Relaxed surfaces of V3Rh2 (I4/mmm)

Miller indices refer to the conventional cell with roughly a = 2.8 Å, c = 17.1 Å. A slab's termination, or an adsorbate's site, needn't be the most stable one. Unless it was free, the lattice is the bulk crystal's, which may come from another functional.

A (105) slab (24 Rh and 36 V atoms), relaxed in r2SCAN with the first 20 atoms held:
60
Lattice="5.6868 0 0 -1.4166 11.0522 0 0 0 25.7034" pbc="T T F"
Rh -0.004 1.373 11.634
Rh 2.839 1.373 11.634
V 0 10.333 11.733
V 2.843 10.333 11.733
V 1.419 3.737 11.763
V 4.262 3.737 11.763
V 1.421 8.193 11.793
V 4.264 8.193 11.793
Rh -0.002 6.1 11.892
Rh 2.841 6.1 11.892
Rh 1.421 10.597 13.812
Rh 4.264 10.597 13.812
V 1.417 1.908 13.94
V 4.26 1.908 13.94
V -0.002 8.504 13.911
V 2.841 8.504 13.911
V 1.419 6.364 13.97
V 4.262 6.364 13.97
Rh -0.004 4.272 14.069
Rh 2.839 4.272 14.069
V -0.043 1.106 7.369
V 2.8 1.106 7.369
V 1.441 3.393 7.36
V 4.285 3.393 7.36
V 1.409 7.657 7.383
V 4.253 7.657 7.383
Rh -0.018 9.959 7.55
Rh 2.826 9.959 7.55
Rh 0.007 5.529 7.741
Rh 2.85 5.529 7.741
V 1.415 1.12 9.47
V 4.258 1.12 9.47
Rh 0.001 3.2 9.493
Rh 2.844 3.2 9.493
V 1.419 10.021 9.531
V 4.263 10.021 9.531
Rh 0.006 7.853 9.702
Rh 2.849 7.853 9.702
V 1.428 5.443 9.813
V 4.271 5.443 9.813
V 1.408 0.202 15.891
V 4.251 0.202 15.891
Rh 1.413 8.845 16.002
Rh 4.256 8.845 16.002
Rh -0.009 2.445 16.21
Rh 2.835 2.445 16.21
V 1.421 4.525 16.234
V 4.264 4.525 16.234
V -0.001 6.676 16.173
V 2.843 6.676 16.173
Rh -0.015 0.116 17.963
Rh 2.829 0.116 17.963
Rh 1.436 6.738 18.154
Rh 4.28 6.738 18.154
V 1.394 2.252 18.344
V 4.237 2.252 18.344
V 0.035 4.539 18.334
V 2.879 4.539 18.334
V 0.009 9.04 18.32
V 2.853 9.04 18.32

A (103) slab (20 Rh and 30 V atoms), relaxed in r2SCAN:
50
Lattice="5.6868 0 0 1.4248 9.4768 0 0 0 26.7065" pbc="T T F"
V 2.839 3.194 7.354
V 5.683 3.194 7.354
Rh 1.417 0.967 7.934
Rh 4.26 0.967 7.934
V 1.414 8.187 8.501
V 4.257 8.187 8.501
Rh 2.881 6.046 8.807
Rh 5.725 6.046 8.807
V 1.424 3.982 9.172
V 4.268 3.982 9.172
V 2.835 1.803 9.718
V 5.679 1.803 9.718
Rh 2.834 9.263 10.484
Rh 5.677 9.263 10.484
V 1.434 6.882 10.861
V 4.278 6.882 10.861
Rh 2.844 4.551 11.224
Rh 5.688 4.551 11.224
V 1.417 2.556 11.734
V 4.26 2.556 11.734
V 2.837 0.517 12.383
V 5.681 0.517 12.383
Rh 2.842 7.985 12.986
Rh 5.685 7.985 12.986
V 1.419 5.638 13.353
V 4.262 5.638 13.353
Rh 2.839 3.29 13.721
Rh 5.682 3.29 13.721
V 1.419 1.281 14.323
V 4.262 1.281 14.323
V 1.421 8.72 14.972
V 4.264 8.72 14.972
Rh 2.836 6.725 15.483
Rh 5.68 6.725 15.483
V 1.403 4.394 15.845
V 4.246 4.394 15.845
Rh 2.847 2.012 16.223
Rh 5.69 2.012 16.223
V 2.845 9.473 16.989
V 5.689 9.473 16.989
V 1.413 7.294 17.534
V 4.256 7.294 17.534
Rh 2.799 5.23 17.899
Rh 5.643 5.23 17.899
V 1.424 3.088 18.205
V 4.267 3.088 18.205
Rh 2.839 0.832 18.773
Rh 5.683 0.832 18.773
V 2.842 8.082 19.353
V 5.685 8.082 19.353

A (101) slab (20 Rh and 30 V atoms), relaxed in r2SCAN with the first 18 atoms held:
50
Lattice="5.6868 0 0 -1.4207 8.5814 0 0 0 27.9535" pbc="T T F"
V -0.004 2.442 11.741
V 2.839 2.442 11.741
Rh -0.004 5.537 12.261
Rh 2.839 5.537 12.261
Rh 1.417 0.689 12.888
Rh 4.26 0.689 12.888
V 1.417 3.784 13.408
V 4.26 3.784 13.408
V 1.417 7.168 13.977
V 4.26 7.168 13.977
V -0.006 1.971 14.545
V 2.837 1.971 14.545
Rh -0.006 5.066 15.065
Rh 2.837 5.066 15.065
Rh 1.415 0.218 15.692
Rh 4.258 0.218 15.692
V 1.415 3.313 16.212
V 4.258 3.313 16.212
Rh 1.402 1.293 7.492
Rh 4.246 1.293 7.492
V 1.415 4.62 7.739
V 4.259 4.62 7.739
V 1.416 8.037 8.673
V 4.259 8.037 8.673
V -0.006 2.844 8.775
V 2.838 2.844 8.775
Rh -0.001 6.021 9.477
Rh 2.843 6.021 9.477
Rh 1.421 1.159 10.154
Rh 4.264 1.159 10.154
V 1.418 4.203 10.536
V 4.262 4.203 10.536
V 1.421 7.595 11.243
V 4.265 7.595 11.243
V 1.412 6.741 16.71
V 4.255 6.741 16.71
V -0.008 1.551 17.418
V 2.836 1.551 17.418
Rh -0.01 4.596 17.799
Rh 2.833 4.596 17.799
Rh -0.01 8.315 18.476
Rh 2.834 8.315 18.476
V 1.416 2.911 19.179
V 4.259 2.911 19.179
V 1.417 6.299 19.281
V 4.261 6.299 19.281
V -0.005 1.135 20.215
V 2.839 1.135 20.215
Rh 0.008 4.462 20.462
Rh 2.851 4.462 20.462

A (107) slab (24 Rh and 36 V atoms), relaxed in r2SCAN with the first 24 atoms held:
60
Lattice="5.6868 0 0 1.4288 13.0637 0 0 0 25.3608" pbc="T T F"
Rh 2.845 8.874 10.713
Rh 5.689 8.874 10.713
V 1.425 10.954 10.964
V 4.268 10.954 10.964
V 1.419 0.01 11.262
V 4.262 0.01 11.262
Rh 2.841 2.09 11.513
Rh 5.685 2.09 11.513
V 1.421 4.399 12.034
V 4.264 4.399 12.034
Rh 2.843 6.708 12.555
Rh 5.687 6.708 12.555
V 1.423 8.788 12.806
V 4.266 8.788 12.806
V 2.845 10.908 13.104
V 5.689 10.908 13.104
Rh 1.425 12.988 13.355
Rh 4.268 12.988 13.355
V 1.419 2.233 13.876
V 4.262 2.233 13.876
Rh 2.841 4.542 14.397
Rh 5.685 4.542 14.397
V 1.421 6.622 14.648
V 4.264 6.622 14.648
V 2.808 2.561 7.359
V 5.652 2.561 7.359
V 1.421 4.79 7.592
V 4.265 4.79 7.592
Rh 2.854 6.813 8.337
Rh 5.697 6.813 8.337
V 1.397 8.945 8.361
V 4.24 8.945 8.361
V 2.823 0.157 8.948
V 5.666 0.157 8.948
Rh 2.836 11.104 8.939
Rh 5.68 11.104 8.939
V 1.421 2.24 9.395
V 4.264 2.24 9.395
Rh 2.834 4.294 9.699
Rh 5.677 4.294 9.699
V 1.425 6.436 10.394
V 4.269 6.436 10.394
V 2.846 8.736 15
V 5.69 8.736 15
Rh 1.421 10.858 15.133
Rh 4.264 10.858 15.133
V 1.424 0.086 15.686
V 4.268 0.086 15.686
Rh 2.837 2.292 16.07
Rh 5.68 2.292 16.07
V 1.406 4.336 16.539
V 4.249 4.336 16.539
V 2.864 6.508 16.785
V 5.707 6.508 16.785
Rh 1.43 8.727 16.972
Rh 4.274 8.727 16.972
V 2.849 11.101 17.363
V 5.692 11.101 17.363
Rh 2.844 0.098 17.774
Rh 5.687 0.098 17.774
